Relaxed structures from a DFT study of Ti on Mo's site beside an adatom of H in free-standing monolayer 2H-MoSe2

They can include metastable forms and reference structures, such as a clean host or a free molecule. Learned potentials proposed many of the starting structures, and made any amorphous part.

A slab (HMo35Se72Ti, charge -1), relaxed in r2SCAN+rVV10:
109
Lattice="19.822 0 0 -9.911 17.1663 0 0 0 19" pbc="T T F"
Se 9.911 1.905 7.742
Se 13.218 1.904 7.742
Se -1.65 4.775 7.744
Se 8.258 4.766 7.744
Se 11.565 4.767 7.74
Se 14.871 4.767 7.742
Se -3.301 7.633 7.738
Se 0.001 7.632 7.742
Se 3.303 7.631 7.742
Se 6.607 7.629 7.745
Se 9.912 7.63 7.744
Se 13.216 7.63 7.741
Se -4.953 10.491 7.744
Se -1.652 10.493 7.74
Se 1.651 10.491 7.739
Se 4.954 10.49 7.743
Se 3.303 13.35 7.743
Se -0.002 13.351 7.74
Se -1.652 16.21 7.744
Se 1.649 16.209 7.739
Se 4.951 16.208 7.745
Se 0.004 1.913 7.773
Se 3.299 1.9 7.777
Se 6.604 1.904 7.754
Se 16.527 1.902 7.758
Se 1.655 4.771 7.753
Se 4.953 4.764 7.753
Se 8.262 10.494 7.753
Se 11.563 10.494 7.754
Se 6.607 13.347 7.753
Se -6.609 13.351 7.763
Se -3.309 13.354 7.752
Se 9.915 13.359 7.778
Se -8.25 16.205 7.805
Se -4.959 16.215 7.764
Se 8.256 16.206 7.773
Mo 3.34 0.007 9.445
Ti 19.816 0.002 9.427
Mo -1.665 2.89 9.413
Mo 1.67 2.886 9.424
Mo 4.961 2.863 9.418
Mo 8.263 2.86 9.402
Mo 11.564 2.859 9.396
Mo 14.865 2.861 9.401
Mo -3.302 5.734 9.398
Mo 0 5.733 9.404
Mo 3.305 5.734 9.406
Mo 6.609 5.723 9.402
Mo 9.913 5.721 9.398
Mo 13.217 5.722 9.396
Mo -4.951 8.583 9.398
Mo -1.651 8.588 9.397
Mo 1.651 8.588 9.398
Mo 4.953 8.585 9.4
Mo 8.259 8.58 9.402
Mo 11.565 8.58 9.402
Mo -6.595 11.434 9.411
Mo -3.3 11.441 9.402
Mo 0 11.444 9.397
Mo 3.299 11.442 9.399
Mo 6.597 11.437 9.407
Mo 9.912 11.438 9.418
Mo -4.951 14.302 9.419
Mo -1.648 14.303 9.402
Mo 1.648 14.302 9.397
Mo 4.947 14.3 9.405
Mo 8.246 14.277 9.426
Mo 11.577 14.267 9.445
Mo -3.29 17.161 9.411
Mo 0.001 17.162 9.398
Mo 3.294 17.159 9.399
Mo 6.576 17.164 9.414
Se 3.313 1.927 11.086
Se 6.619 1.908 11.065
Se 9.916 1.905 11.054
Se 13.213 1.905 11.054
Se 16.512 1.911 11.063
Se -0.006 1.968 11.078
Se -1.658 4.79 11.065
Se 1.655 4.793 11.07
Se 4.959 4.778 11.063
Se 8.263 4.768 11.056
Se 11.566 4.766 11.052
Se 14.868 4.771 11.053
Se -3.301 7.634 11.056
Se -0.001 7.639 11.057
Se 3.302 7.638 11.06
Se 6.606 7.63 11.057
Se 9.913 7.625 11.056
Se 13.219 7.625 11.054
Se -4.944 10.479 11.062
Se -1.648 10.49 11.056
Se 1.649 10.492 11.056
Se 4.947 10.487 11.06
Se 8.252 10.482 11.063
Se 11.569 10.479 11.065
Se -6.582 13.316 11.086
Se -3.293 13.345 11.064
Se 0.002 13.348 11.057
Se 3.295 13.347 11.057
Se 6.588 13.335 11.071
Se 9.9 13.332 11.087
Se -4.915 16.208 11.086
Se -1.638 16.208 11.062
Se 1.648 16.208 11.056
Se 4.933 16.208 11.066
Se 8.2 16.185 11.083
Se -8.12 16.13 11.175
H -9.551 16.903 11.262

A slab (HMo35Se72Ti, charge -1), relaxed in r2SCAN+rVV10:
109
Lattice="19.822 0 0 -9.911 17.1663 0 0 0 19" pbc="T T F"
Se 0 1.916 7.786
Se 3.297 1.902 7.782
Se 6.604 1.903 7.767
Se 9.911 1.904 7.762
Se 13.219 1.903 7.766
Se 16.526 1.902 7.781
Se -1.653 4.777 7.762
Se 1.653 4.777 7.762
Se 4.952 4.765 7.765
Se 8.258 4.765 7.761
Se 11.564 4.765 7.76
Se 14.87 4.765 7.764
Se -3.302 7.634 7.756
Se 0 7.635 7.757
Se 3.303 7.633 7.756
Se 6.606 7.628 7.76
Se 9.911 7.628 7.761
Se 13.216 7.628 7.76
Se -4.953 10.49 7.76
Se -1.651 10.494 7.757
Se 1.651 10.494 7.757
Se 4.953 10.49 7.76
Se 8.26 10.492 7.77
Se 11.562 10.492 7.77
Se -6.605 13.346 7.773
Se 6.606 13.346 7.772
Se -3.306 13.354 7.766
Se 0 13.353 7.759
Se 3.306 13.354 7.765
Se 9.911 13.357 7.796
Se -8.255 16.201 7.802
Se -4.961 16.213 7.776
Se -1.653 16.21 7.762
Se 1.652 16.21 7.761
Se 4.96 16.213 7.774
Se 8.255 16.201 7.8
Ti 0 -0.001 9.439
Mo 3.325 0.004 9.446
Mo 16.497 0.004 9.444
Mo -1.668 2.889 9.43
Mo 1.668 2.889 9.43
Mo 4.957 2.861 9.427
Mo 8.26 2.858 9.418
Mo 11.562 2.858 9.418
Mo 14.865 2.861 9.426
Mo -3.303 5.735 9.417
Mo 0 5.735 9.418
Mo 3.303 5.735 9.418
Mo 6.607 5.721 9.417
Mo 9.911 5.719 9.416
Mo 13.215 5.721 9.416
Mo -4.952 8.583 9.415
Mo -1.651 8.589 9.414
Mo 1.652 8.589 9.414
Mo 4.952 8.583 9.416
Mo 8.258 8.579 9.419
Mo 11.565 8.579 9.419
Mo -6.596 11.434 9.425
Mo -3.3 11.442 9.418
Mo 0 11.446 9.415
Mo 3.3 11.442 9.418
Mo 6.597 11.434 9.425
Mo 9.911 11.435 9.434
Mo -4.952 14.299 9.43
Mo -1.649 14.303 9.419
Mo 1.649 14.303 9.419
Mo 4.952 14.299 9.429
Mo -3.295 17.161 9.425
Mo 0 17.162 9.418
Mo 3.296 17.161 9.424
Mo 8.241 14.269 9.451
Mo 11.582 14.268 9.452
Se 3.307 1.921 11.091
Se 6.612 1.907 11.079
Se 9.911 1.905 11.074
Se 13.211 1.906 11.078
Se 16.515 1.921 11.089
Se 0 1.959 11.082
Se -1.655 4.791 11.08
Se 1.655 4.791 11.081
Se 4.955 4.774 11.075
Se 8.259 4.767 11.072
Se 11.564 4.767 11.072
Se 14.867 4.774 11.074
Se -3.301 7.636 11.074
Se 0 7.64 11.073
Se 3.301 7.636 11.074
Se 6.604 7.627 11.073
Se 9.911 7.624 11.073
Se 13.218 7.627 11.072
Se -4.945 10.482 11.077
Se -1.648 10.492 11.073
Se 1.649 10.492 11.073
Se 4.946 10.483 11.077
Se 8.253 10.479 11.081
Se 11.569 10.479 11.081
Se -6.584 13.322 11.097
Se -3.295 13.346 11.079
Se 0 13.348 11.075
Se 3.296 13.347 11.078
Se 6.585 13.323 11.096
Se 9.911 13.33 11.1
Se -8.176 16.155 11.148
Se -4.934 16.209 11.092
Se -1.645 16.208 11.079
Se 1.646 16.208 11.078
Se 4.935 16.209 11.091
Se 8.178 16.157 11.144
H 9.922 16.663 11.244

A slab (HMo35Se72Ti, charge -1), relaxed in r2SCAN+rVV10:
109
Lattice="19.822 0 0 -9.911 17.1663 0 0 0 19" pbc="T T F"
Se 0.006 1.935 7.198
Se 3.3 1.904 7.206
Se 6.606 1.903 7.195
Se 9.909 1.905 7.195
Se 13.212 1.904 7.206
Se 16.513 1.917 7.207
Se -1.653 4.778 7.2
Se 1.655 4.784 7.191
Se 4.952 4.768 7.195
Se 8.257 4.766 7.196
Se 11.562 4.767 7.198
Se 14.866 4.771 7.201
Se -3.302 7.633 7.194
Se 0 7.635 7.194
Se 3.302 7.634 7.192
Se 6.605 7.628 7.195
Se 9.91 7.628 7.198
Se 13.216 7.629 7.198
Se -4.951 10.488 7.194
Se -1.65 10.491 7.193
Se 1.65 10.491 7.192
Se 4.949 10.484 7.194
Se 8.256 10.488 7.206
Se 11.566 10.487 7.201
Se -6.598 13.344 7.2
Se -3.298 13.347 7.194
Se 0.001 13.349 7.192
Se 3.301 13.349 7.201
Se 6.595 13.333 7.191
Se 9.918 13.341 7.207
Se -8.231 16.203 7.198
Se -4.939 16.206 7.191
Se -1.648 16.207 7.192
Se 1.644 16.209 7.194
Se 4.934 16.21 7.191
Se 8.267 16.216 7.286
Mo 16.426 0.026 8.869
Ti 0.1 0.057 8.86
Mo 1.666 2.9 8.857
Mo 4.959 2.862 8.852
Mo 8.258 2.858 8.851
Mo 11.557 2.86 8.855
Mo 14.862 2.869 8.862
Mo 18.152 2.887 8.863
Mo -3.304 5.736 8.856
Mo 0.004 5.735 8.854
Mo 3.303 5.735 8.851
Mo 6.605 5.721 8.851
Mo 9.909 5.72 8.853
Mo 13.212 5.723 8.855
Mo -4.952 8.585 8.853
Mo -1.651 8.588 8.852
Mo 1.651 8.589 8.851
Mo 4.951 8.582 8.852
Mo 8.256 8.577 8.855
Mo 11.563 8.579 8.855
Mo -6.595 11.435 8.856
Mo -3.298 11.441 8.852
Mo 0.001 11.444 8.85
Mo 3.299 11.438 8.853
Mo 6.588 11.434 8.859
Mo 9.916 11.435 8.862
Mo 8.236 14.211 8.868
Mo -4.941 14.3 8.854
Mo -1.646 14.3 8.851
Mo 1.645 14.303 8.853
Mo 4.952 14.302 8.857
Mo 11.577 14.276 8.863
Mo -6.566 17.157 8.857
Mo -3.291 17.158 8.851
Mo -0.003 17.162 8.852
Mo 3.286 17.153 8.859
Se 8.26 16.212 10.369
Se 3.306 1.908 10.504
Se 6.607 1.903 10.507
Se 9.906 1.904 10.509
Se 13.204 1.906 10.511
Se 16.51 1.932 10.523
Se 0.014 1.95 10.524
Se -1.652 4.787 10.515
Se 1.658 4.79 10.516
Se 4.953 4.769 10.507
Se 8.255 4.765 10.507
Se 11.559 4.768 10.51
Se 14.864 4.779 10.513
Se -3.301 7.637 10.512
Se 0.001 7.638 10.51
Se 3.301 7.634 10.51
Se 6.603 7.625 10.509
Se 9.91 7.625 10.51
Se 13.217 7.63 10.51
Se -4.947 10.488 10.512
Se -1.648 10.491 10.509
Se 1.648 10.49 10.51
Se 4.943 10.478 10.514
Se 8.254 10.48 10.511
Se 11.571 10.481 10.513
Se -6.59 13.341 10.515
Se -3.295 13.347 10.51
Se -0.001 13.347 10.51
Se 3.295 13.346 10.508
Se 6.581 13.321 10.531
Se 9.929 13.33 10.523
Se -8.214 16.202 10.524
Se -4.933 16.206 10.516
Se -1.649 16.206 10.51
Se 1.636 16.206 10.514
Se 4.916 16.203 10.531
H 7.97 16.045 11.809

A slab (HMo35Se72Ti, charge -1), relaxed in HSE06:
109
Lattice="19.6876 0 0 -9.8438 17.05 0 0 0 19" pbc="T T F"
Se 9.842 1.893 7.743
Se 13.127 1.891 7.744
Se -1.64 4.742 7.746
Se 8.201 4.735 7.745
Se 11.485 4.735 7.741
Se 14.769 4.735 7.744
Se -3.28 7.582 7.739
Se 0 7.58 7.744
Se 3.28 7.581 7.744
Se 6.561 7.579 7.746
Se 9.843 7.579 7.745
Se 13.125 7.579 7.742
Se -4.921 10.421 7.745
Se -1.642 10.423 7.741
Se 1.638 10.421 7.741
Se 4.919 10.419 7.745
Se -0.004 13.261 7.742
Se 3.28 13.26 7.745
Se -1.642 16.101 7.746
Se 1.638 16.099 7.741
Se 4.917 16.099 7.748
Se 0.003 1.902 7.776
Se 3.276 1.888 7.781
Se 6.559 1.892 7.756
Se 16.412 1.89 7.76
Se 1.643 4.739 7.755
Se 4.919 4.734 7.754
Se 8.204 10.423 7.755
Se 11.484 10.423 7.756
Se -6.567 13.262 7.767
Se -3.29 13.266 7.755
Se 6.561 13.257 7.757
Se 9.846 13.268 7.783
Se -8.195 16.095 7.81
Se -4.927 16.106 7.767
Se 8.198 16.096 7.778
Mo 3.319 0.01 9.443
Mo 16.371 0.001 9.41
Ti 19.68 0.004 9.423
Mo 4.928 2.845 9.413
Mo 8.206 2.842 9.395
Mo 11.484 2.84 9.39
Mo 14.761 2.844 9.396
Mo -1.659 2.871 9.408
Mo 1.661 2.869 9.421
Mo -3.282 5.696 9.392
Mo -0.001 5.694 9.399
Mo 3.282 5.697 9.401
Mo 6.564 5.685 9.396
Mo 9.845 5.682 9.391
Mo 13.125 5.684 9.39
Mo -4.919 8.525 9.392
Mo -1.641 8.53 9.391
Mo 1.639 8.53 9.393
Mo 4.918 8.527 9.395
Mo 8.202 8.522 9.396
Mo 11.486 8.521 9.396
Mo -6.552 11.355 9.406
Mo -3.279 11.364 9.397
Mo -0.002 11.368 9.391
Mo 3.276 11.365 9.394
Mo 6.551 11.359 9.402
Mo 9.844 11.359 9.414
Mo -4.92 14.206 9.416
Mo -1.638 14.207 9.397
Mo 1.635 14.206 9.392
Mo 4.912 14.204 9.401
Mo 8.189 14.177 9.424
Mo 11.496 14.167 9.444
Mo -3.268 17.046 9.406
Mo 0.001 17.047 9.392
Mo 3.27 17.044 9.394
Se 9.848 1.893 11.041
Se 13.121 1.893 11.041
Se 8.206 4.737 11.043
Se 11.486 4.735 11.039
Se 14.765 4.74 11.04
Se -3.28 7.583 11.043
Se -0.002 7.587 11.044
Se 3.279 7.588 11.047
Se 6.56 7.578 11.044
Se 9.844 7.574 11.043
Se 13.128 7.574 11.041
Se -4.911 10.408 11.049
Se -1.638 10.42 11.043
Se 1.636 10.421 11.043
Se 4.912 10.416 11.048
Se 0 13.258 11.044
Se 3.271 13.257 11.045
Se -1.627 16.099 11.049
Se 1.636 16.099 11.043
Se 3.292 1.918 11.075
Se 6.575 1.897 11.052
Se 16.397 1.901 11.051
Se -0.008 1.958 11.068
Se 4.925 4.748 11.051
Se -1.649 4.758 11.052
Se 1.644 4.763 11.058
Se 8.195 10.409 11.052
Se 11.49 10.406 11.053
Se -6.538 13.223 11.076
Se 6.541 13.244 11.061
Se 9.829 13.239 11.076
Se -3.271 13.255 11.052
Se -4.88 16.1 11.075
Se 4.898 16.099 11.055
Se 8.141 16.076 11.072
Se -8.055 16.015 11.169
H -9.467 16.79 11.261

A slab (HMo35Se72Ti, charge -1), relaxed in HSE06:
109
Lattice="19.6876 0 0 -9.8438 17.05 0 0 0 19" pbc="T T F"
Se 9.838 1.89 7.741
Se 13.123 1.888 7.741
Se -1.644 4.739 7.744
Se 8.197 4.732 7.744
Se 11.481 4.732 7.739
Se 14.765 4.733 7.741
Se -3.284 7.579 7.737
Se -0.004 7.576 7.743
Se 3.276 7.577 7.743
Se 6.557 7.575 7.745
Se 9.839 7.576 7.744
Se 13.121 7.576 7.741
Se -4.926 10.419 7.744
Se -1.647 10.42 7.74
Se 1.634 10.418 7.74
Se 4.915 10.416 7.743
Se -0.008 13.258 7.74
Se 3.276 13.257 7.743
Se -1.647 16.098 7.744
Se 1.633 16.096 7.738
Se 4.914 16.096 7.745
Se 0 1.897 7.776
Se 3.272 1.885 7.781
Se 6.554 1.889 7.755
Se 16.41 1.887 7.757
Se 1.639 4.735 7.755
Se 4.915 4.73 7.754
Se 8.2 10.42 7.754
Se 11.479 10.42 7.754
Se -6.573 13.26 7.766
Se -3.294 13.263 7.754
Se 6.558 13.254 7.754
Se 9.843 13.265 7.782
Se -8.199 16.094 7.811
Se -4.932 16.103 7.767
Se 8.196 16.092 7.776
Mo 3.315 0.008 9.443
Mo 16.368 -0.001 9.407
Ti 19.677 -0.001 9.424
Mo 4.924 2.842 9.412
Mo 8.202 2.838 9.394
Mo 11.48 2.837 9.388
Mo 14.758 2.84 9.393
Mo 1.657 2.866 9.421
Mo 18.025 2.868 9.407
Mo -3.285 5.693 9.39
Mo -0.005 5.69 9.398
Mo 3.277 5.693 9.4
Mo 6.56 5.682 9.395
Mo 9.841 5.679 9.39
Mo 13.121 5.681 9.388
Mo -1.646 8.527 9.389
Mo 1.635 8.527 9.392
Mo 4.914 8.523 9.393
Mo 8.197 8.519 9.395
Mo 11.482 8.519 9.394
Mo 14.765 8.522 9.39
Mo -3.283 11.362 9.395
Mo -0.006 11.364 9.39
Mo 3.271 11.362 9.392
Mo 6.547 11.356 9.4
Mo 9.839 11.356 9.412
Mo 13.13 11.353 9.405
Mo -4.924 14.203 9.414
Mo -1.643 14.204 9.395
Mo 1.631 14.203 9.39
Mo 4.909 14.2 9.398
Mo 8.185 14.173 9.422
Mo 11.491 14.166 9.443
Mo -3.272 17.043 9.405
Mo -0.003 17.043 9.39
Mo 3.266 17.04 9.391
Se 9.844 1.89 11.039
Se 13.118 1.889 11.038
Se 16.392 1.897 11.048
Se 4.921 4.745 11.049
Se 8.203 4.734 11.041
Se 11.483 4.731 11.037
Se 14.761 4.737 11.037
Se -3.285 7.58 11.041
Se -0.006 7.584 11.042
Se 3.274 7.585 11.046
Se 6.556 7.576 11.043
Se 9.84 7.57 11.041
Se 13.124 7.571 11.039
Se -4.916 10.405 11.047
Se -1.642 10.417 11.042
Se 1.632 10.419 11.041
Se 4.907 10.413 11.046
Se 8.19 10.406 11.05
Se -3.276 13.252 11.05
Se -0.003 13.255 11.042
Se 3.268 13.255 11.042
Se -1.63 16.095 11.048
Se 1.632 16.096 11.041
Se 3.289 1.916 11.075
Se 6.572 1.893 11.052
Se -0.012 1.957 11.069
Se -1.654 4.755 11.051
Se 1.639 4.76 11.058
Se 11.485 10.403 11.052
Se -6.542 13.221 11.075
Se 6.536 13.241 11.059
Se 9.825 13.235 11.074
Se -4.883 16.096 11.074
Se 4.895 16.096 11.051
Se 8.138 16.073 11.069
Se -8.056 16.013 11.173
H -9.45 16.815 11.263

A slab (HMo35Se72Ti, charge -2, net moment 1 μB), relaxed in r2SCAN+rVV10:
109
Lattice="19.822 0 0 -9.911 17.1663 0 0 0 19" pbc="T T F"
Se 9.905 1.904 7.245
Se 13.214 1.905 7.242
Se 16.521 1.941 7.224
Se 11.562 4.773 7.247
Se 14.87 4.785 7.246
Se -1.655 16.204 7.249
Se 1.634 16.199 7.237
Se 4.918 16.186 7.212
Se 0.004 1.896 7.296
Se 3.293 1.902 7.277
Se 6.599 1.902 7.258
Se -1.644 4.777 7.26
Se 1.651 4.776 7.264
Se 4.947 4.768 7.264
Se 8.253 4.769 7.255
Se -3.297 7.638 7.254
Se 0.003 7.636 7.262
Se 3.302 7.636 7.264
Se 6.603 7.633 7.264
Se 9.909 7.635 7.259
Se 13.218 7.637 7.254
Se -4.95 10.494 7.257
Se -1.648 10.492 7.257
Se 1.654 10.491 7.261
Se 4.956 10.495 7.27
Se 8.255 10.498 7.275
Se 11.565 10.498 7.266
Se -3.302 13.347 7.258
Se 0 13.344 7.252
Se 3.308 13.344 7.265
Se -6.605 13.351 7.269
Se 6.622 13.354 7.291
Se 9.903 13.365 7.304
Se -8.26 16.21 7.304
Se -4.95 16.204 7.258
Se 8.258 16.209 7.346
Mo 16.421 0.039 8.842
Mo -1.667 2.887 8.924
Mo 1.664 2.894 8.933
Mo 4.956 2.861 8.919
Mo 8.258 2.857 8.906
Mo 11.559 2.86 8.895
Mo 14.867 2.876 8.893
Mo -3.301 5.737 8.91
Mo 0.002 5.737 8.921
Mo 3.3 5.735 8.921
Mo 6.605 5.723 8.915
Mo 9.911 5.721 8.907
Mo 13.216 5.727 8.904
Mo -4.949 8.587 8.912
Mo -1.649 8.59 8.916
Mo 1.651 8.591 8.921
Mo 4.952 8.586 8.923
Mo 8.257 8.582 8.921
Mo 11.567 8.583 8.914
Mo -6.592 11.44 8.922
Mo -3.296 11.442 8.915
Mo 0.001 11.444 8.915
Mo 3.298 11.441 8.923
Mo 6.598 11.44 8.937
Mo 9.915 11.432 8.931
Mo -8.235 14.274 8.947
Mo -4.942 14.298 8.922
Mo -1.647 14.299 8.91
Mo 1.644 14.302 8.908
Mo 4.951 14.301 8.924
Mo 3.28 17.148 8.888
Mo -6.564 17.161 8.93
Mo -3.293 17.155 8.912
Mo -0.004 17.159 8.901
Ti 0.017 0.004 8.984
Mo 8.25 14.269 8.986
Se 13.216 1.901 10.539
Se 0 1.939 10.598
Se 3.305 1.908 10.578
Se 6.612 1.902 10.566
Se 9.915 1.904 10.556
Se 16.513 1.903 10.551
Se -1.656 4.783 10.577
Se 1.652 4.788 10.586
Se 4.954 4.769 10.573
Se 8.261 4.764 10.563
Se 11.566 4.763 10.557
Se 14.867 4.769 10.559
Se -3.301 7.634 10.571
Se -0.002 7.639 10.577
Se 3.301 7.635 10.579
Se 6.606 7.626 10.575
Se 9.915 7.624 10.568
Se 13.22 7.627 10.565
Se -4.944 10.486 10.574
Se -1.648 10.492 10.574
Se 1.647 10.494 10.579
Se 4.945 10.486 10.585
Se 8.259 10.481 10.586
Se 11.576 10.481 10.577
Se -6.582 13.337 10.592
Se -3.291 13.347 10.573
Se 6.577 13.336 10.61
Se 9.932 13.32 10.6
Se 0.001 13.351 10.57
Se 3.293 13.355 10.573
Se -8.208 16.204 10.6
Se -4.93 16.204 10.583
Se -1.644 16.208 10.566
Se 1.645 16.212 10.56
Se 4.94 16.227 10.553
Se 8.32 16.149 10.772
H 9.281 15.537 11.788

A slab (HMo35Se72Ti, charge -2, net moment 1 μB), relaxed in r2SCAN+rVV10:
109
Lattice="19.822 0 0 -9.911 17.1663 0 0 0 19" pbc="T T F"
Se 9.913 1.904 7.743
Se 13.222 1.903 7.745
Se -1.647 4.771 7.746
Se 8.261 4.766 7.746
Se 11.567 4.766 7.742
Se 14.874 4.764 7.745
Se -3.3 7.631 7.741
Se 0.003 7.628 7.745
Se 3.307 7.629 7.745
Se 6.609 7.628 7.747
Se 9.914 7.628 7.746
Se 13.218 7.628 7.744
Se -4.953 10.489 7.747
Se -1.65 10.491 7.743
Se 1.653 10.489 7.742
Se 4.957 10.487 7.745
Se 0 13.349 7.743
Se 3.306 13.348 7.745
Se -1.649 16.21 7.747
Se 1.652 16.208 7.74
Se 4.955 16.206 7.746
Se 0.007 1.91 7.776
Se 3.302 1.899 7.778
Se 6.605 1.904 7.757
Se 16.529 1.9 7.757
Se 1.657 4.768 7.755
Se 4.955 4.762 7.756
Se 8.264 10.493 7.755
Se 11.564 10.493 7.756
Se 6.609 13.347 7.754
Se -6.609 13.352 7.765
Se -3.308 13.354 7.755
Se 9.916 13.356 7.776
Se -8.247 16.206 7.808
Se -4.955 16.213 7.764
Se 8.26 16.205 7.776
Ti -0.002 0.001 9.427
Mo 3.346 0.01 9.444
Mo 16.49 -0.001 9.413
Mo -1.666 2.885 9.414
Mo 1.674 2.883 9.426
Mo 4.961 2.86 9.418
Mo 8.265 2.859 9.402
Mo 11.567 2.857 9.396
Mo 14.871 2.858 9.402
Mo -3.298 5.73 9.399
Mo 0.003 5.729 9.405
Mo 3.305 5.731 9.407
Mo 6.612 5.722 9.402
Mo 9.915 5.719 9.398
Mo 13.219 5.72 9.396
Mo -4.95 8.58 9.398
Mo -1.649 8.584 9.397
Mo 1.654 8.584 9.399
Mo 4.956 8.582 9.4
Mo 8.261 8.579 9.402
Mo 11.567 8.578 9.401
Mo -6.596 11.435 9.411
Mo -3.299 11.441 9.402
Mo 0.002 11.442 9.397
Mo 3.304 11.441 9.398
Mo 6.599 11.438 9.406
Mo 9.914 11.44 9.417
Mo -4.95 14.302 9.419
Mo -1.647 14.301 9.402
Mo 1.652 14.302 9.397
Mo 4.95 14.299 9.405
Mo 8.251 14.274 9.425
Mo 11.573 14.264 9.444
Mo -3.29 17.16 9.411
Mo 0.005 17.163 9.398
Mo 3.299 17.157 9.398
Se 11.568 4.765 11.05
Se 3.317 1.926 11.086
Se 6.621 1.907 11.063
Se 9.919 1.904 11.052
Se 13.217 1.903 11.051
Se 16.514 1.909 11.063
Se -0.003 1.967 11.079
Se -1.655 4.787 11.064
Se 1.657 4.791 11.07
Se 4.961 4.776 11.061
Se 8.266 4.768 11.054
Se 14.87 4.768 11.051
Se -3.3 7.632 11.054
Se 0.002 7.635 11.055
Se 3.306 7.636 11.058
Se 6.608 7.629 11.055
Se 9.915 7.624 11.053
Se 13.221 7.624 11.052
Se -4.943 10.478 11.058
Se -1.646 10.488 11.053
Se 1.652 10.49 11.053
Se 4.95 10.485 11.057
Se 8.255 10.481 11.06
Se 11.569 10.478 11.062
Se -6.582 13.317 11.083
Se -3.292 13.344 11.061
Se 0.004 13.346 11.053
Se 3.299 13.346 11.054
Se 6.59 13.335 11.069
Se 9.9 13.33 11.086
Se -4.912 16.207 11.084
Se -1.635 16.207 11.058
Se 1.651 16.208 11.053
Se 4.937 16.205 11.063
Se 8.207 16.186 11.077
Se -8.116 16.13 11.171
H -9.515 16.957 11.26

A slab (HMo35Se72Ti, charge -2, net moment 1 μB), relaxed in r2SCAN+rVV10:
109
Lattice="19.822 0 0 -9.911 17.1663 0 0 0 19" pbc="T T F"
Se 8.23 10.481 7.241
Se 11.593 10.481 7.241
Se 0 1.91 7.294
Se 3.294 1.9 7.289
Se 6.602 1.897 7.278
Se 9.911 1.898 7.273
Se 13.221 1.897 7.279
Se 16.529 1.899 7.289
Se -1.648 4.778 7.273
Se 1.649 4.778 7.273
Se 4.945 4.765 7.273
Se 8.254 4.761 7.265
Se 11.569 4.761 7.265
Se 14.878 4.764 7.273
Se -3.296 7.637 7.273
Se 0 7.638 7.277
Se 3.297 7.637 7.273
Se 6.593 7.623 7.262
Se 9.911 7.627 7.258
Se 13.23 7.623 7.262
Se -4.949 10.499 7.282
Se -1.649 10.496 7.282
Se 1.65 10.496 7.282
Se 4.95 10.5 7.283
Se 0 13.349 7.285
Se -6.615 13.362 7.311
Se -3.305 13.351 7.292
Se 3.305 13.351 7.292
Se 6.615 13.363 7.311
Se 9.911 13.365 7.346
Se -8.254 16.193 7.322
Se -4.949 16.201 7.286
Se -1.65 16.204 7.281
Se 1.651 16.204 7.281
Se 4.95 16.201 7.287
Se 8.255 16.193 7.323
Mo 3.344 0.002 8.95
Mo -1.663 2.894 8.94
Mo 1.664 2.894 8.94
Mo 4.955 2.862 8.932
Mo 8.259 2.857 8.926
Mo 11.563 2.857 8.926
Mo 14.867 2.862 8.933
Mo -3.298 5.735 8.93
Mo 0 5.736 8.934
Mo 3.299 5.736 8.93
Mo 6.603 5.721 8.921
Mo 9.911 5.718 8.914
Mo 13.22 5.721 8.921
Mo -4.95 8.584 8.929
Mo -1.65 8.591 8.935
Mo 1.65 8.59 8.935
Mo 4.951 8.584 8.928
Mo 8.248 8.577 8.909
Mo 11.575 8.577 8.909
Mo -6.597 11.444 8.944
Mo -3.296 11.442 8.943
Mo 0 11.444 8.942
Mo 3.297 11.442 8.943
Mo 6.598 11.445 8.944
Mo 9.912 11.381 8.859
Mo -1.646 14.301 8.943
Mo 1.647 14.301 8.943
Mo -3.294 17.155 8.94
Mo 0 17.16 8.935
Mo 3.294 17.156 8.941
Ti 0 0.007 8.964
Mo 16.479 0.002 8.951
Mo -8.243 14.285 9.004
Mo -4.945 14.302 8.957
Mo 4.946 14.302 8.958
Mo 8.243 14.285 9.004
Se 0.001 1.933 10.602
Se 3.303 1.918 10.592
Se 6.609 1.909 10.586
Se 9.911 1.909 10.584
Se 13.214 1.909 10.586
Se 16.52 1.918 10.592
Se -1.652 4.786 10.596
Se 1.653 4.786 10.595
Se 4.954 4.772 10.582
Se 8.26 4.77 10.574
Se 11.563 4.77 10.574
Se 14.869 4.772 10.582
Se -3.303 7.634 10.589
Se 0 7.636 10.592
Se 3.304 7.634 10.589
Se 6.609 7.627 10.576
Se 9.911 7.63 10.56
Se 13.214 7.627 10.577
Se -4.951 10.482 10.595
Se -1.648 10.488 10.599
Se 1.649 10.488 10.599
Se 4.952 10.482 10.595
Se 8.272 10.485 10.567
Se 11.552 10.486 10.567
Se -6.58 13.332 10.627
Se -3.292 13.345 10.604
Se 0 13.348 10.601
Se 3.292 13.345 10.605
Se 6.58 13.332 10.628
Se -8.229 16.238 10.616
Se -4.937 16.213 10.612
Se -1.645 16.21 10.598
Se 1.646 16.21 10.598
Se 4.937 16.213 10.613
Se 8.231 16.238 10.616
Se 9.911 13.454 10.788
H 9.903 14.638 11.759
